Relaxed point defects in BaLa2ZnTe5 (I4/mcm)

Each is one defect in a periodic cell, named by the atoms that it adds and removes. Nearby atoms may have rearranged, and its site needn't be the most stable one. Unless it was free, the lattice is the bulk crystal's, which may come from another functional.

One Te vacancy (Ba8La16Te39Zn8, net moment 1.5 μB), relaxed in r2SCAN+rVV10:
71
Lattice="-8.792 -8.792 0 8.792 -8.792 0 0 -17.584 15.3172" pbc="T T T"
La -1.469 -14.331 0
La 1.3 -11.852 0
La 5.539 -10.261 0
La -3.06 -10.092 0
Te 0 -8.792 0
La 3.06 -7.492 0
La -5.539 -7.323 0
La -1.3 -5.732 0
Te -4.396 -4.396 0
Te 4.396 -4.396 0
La 1.469 -3.253 0
Te -2.857 -16.389 2.003
Te 1.195 -14.727 2.003
Te 7.597 -11.649 2.003
Te -5.935 -9.987 2.003
Te -1.393 -11.772 2.151
Te 2.98 -10.185 2.151
Te -2.98 -7.399 2.151
Te 1.393 -5.812 2.151
Zn -4.338 -17.571 3.775
Zn 0.013 -13.246 3.775
Zn 8.779 -13.13 3.775
Zn -4.454 -8.805 3.775
Ba 0 -8.792 3.848
Ba -4.396 -13.188 3.888
Ba 4.396 -13.188 3.888
Ba 0 -17.584 4.072
Te -5.729 -16.246 5.53
Te 7.454 -14.521 5.53
Te 1.338 -11.855 5.53
Te -3.063 -10.13 5.53
Te 1.384 -20.636 5.552
Te -3.052 -18.968 5.552
Te 3.052 -16.2 5.552
Te -1.384 -14.532 5.552
La 1.38 -23.346 7.659
La -1.343 -20.641 7.659
La -5.762 -18.964 7.659
La 3.057 -18.927 7.659
Te 0 -17.584 7.659
La -3.057 -16.241 7.659
La 5.762 -16.204 7.659
La 1.343 -14.527 7.659
Te -4.396 -13.188 7.659
Te 4.396 -13.188 7.659
La -1.38 -11.822 7.659
Te 0 -8.792 7.659
Te 3.063 -25.038 9.787
Te -1.338 -23.313 9.787
Te -7.454 -20.647 9.787
Te 1.384 -20.636 9.765
Te -3.052 -18.968 9.765
Te 5.729 -18.922 9.787
Te 3.052 -16.2 9.765
Te -1.384 -14.532 9.765
Ba 0 -17.584 11.245
Ba -4.396 -21.98 11.429
Ba 4.396 -21.98 11.429
Ba 0 -26.376 11.469
Zn 4.454 -26.363 11.542
Zn -8.779 -22.038 11.542
Zn -0.013 -21.922 11.542
Zn 4.338 -17.597 11.542
Te -1.393 -29.356 13.167
Te 2.98 -27.769 13.167
Te -2.98 -24.983 13.167
Te 1.393 -23.396 13.167
Te 5.935 -25.181 13.314
Te -7.597 -23.519 13.314
Te -1.195 -20.441 13.314
Te 2.857 -18.779 13.314
